Relaxed point defects in Sc4SeS3 (Cmmm)

Each is one defect in a periodic cell, named by the atoms that it adds and removes. Nearby atoms may have rearranged, and its site needn't be the most stable one. Unless it was free, the lattice is the bulk crystal's, which may come from another functional.

One interstitial O atom (OS24Sc32Se8), relaxed in r2SCAN with the lattice free:
65
Lattice="-7.4928 0 -7.495 0 -10.6089 7.495 -14.9856 -21.2177 14.99" pbc="T T T"
Sc -7.43 -2.507 -5.566
Sc -9.46 -5.318 -3.613
Sc -11.239 -7.835 -1.872
Se -7.419 -5.29 -1.849
Sc -3.746 -2.862 -1.718
Sc -13.333 -10.527 -0.014
Sc -9.145 -10.527 -0.014
S -9.344 -7.924 -0.014
Sc -5.351 -5.272 -0.014
O -3.746 -4.019 -0.014
Se -11.239 -10.648 1.817
Sc -7.434 -8.073 1.835
Sc -15.048 -13.116 1.929
S -7.451 -10.591 1.865
S -3.746 -5.486 2.122
S -13.072 -13.285 3.67
S -9.406 -13.285 3.67
Sc -9.196 -10.632 3.698
Sc -5.79 -10.632 3.769
S -5.624 -7.979 3.766
Sc -13.018 -15.927 3.882
Sc -7.555 -13.116 5.537
Se -15.059 -15.898 5.646
S -11.239 -15.931 5.648
Sc -11.239 -13.425 5.572
S -7.535 -10.591 5.602
Se -3.746 -10.648 5.649
Sc -18.732 -18.581 5.687
Sc -20.733 -21.174 7.481
Sc -16.731 -21.174 7.481
S -16.872 -18.542 7.481
S -13.135 -18.533 7.481
Sc -12.949 -15.913 7.481
Sc -9.529 -15.913 7.481
S -9.39 -13.244 7.481
S -5.866 -13.077 7.481
Sc -3.746 -13.471 9.185
Sc -15.044 -18.682 9.33
Sc -11.239 -18.444 9.339
S -11.239 -15.931 9.313
Se -7.419 -15.898 9.315
Se -18.732 -21.272 9.385
S -15.028 -21.2 9.36
Sc -9.46 -15.927 11.08
Sc -13.282 -21.241 11.193
S -13.117 -18.588 11.195
S -9.361 -18.588 11.195
S -20.565 -23.894 11.292
S -16.899 -23.894 11.292
Sc -16.689 -21.241 11.264
S -18.732 -26.704 12.84
Sc -14.923 -23.724 13.032
Se -11.239 -21.272 13.072
S -14.944 -21.2 13.097
Sc -7.552 -18.682 13.126
S -20.592 -29.151 14.976
Sc -17.128 -26.49 14.976
S -13.088 -23.853 14.976
S -16.613 -23.686 14.976
Sc -18.732 -29.19 16.77
Se -15.059 -26.507 16.81
Sc -11.239 -24.033 16.885
Sc -13.018 -26.536 18.575
S -16.854 -29.197 18.756
Sc -14.927 -29.291 20.621
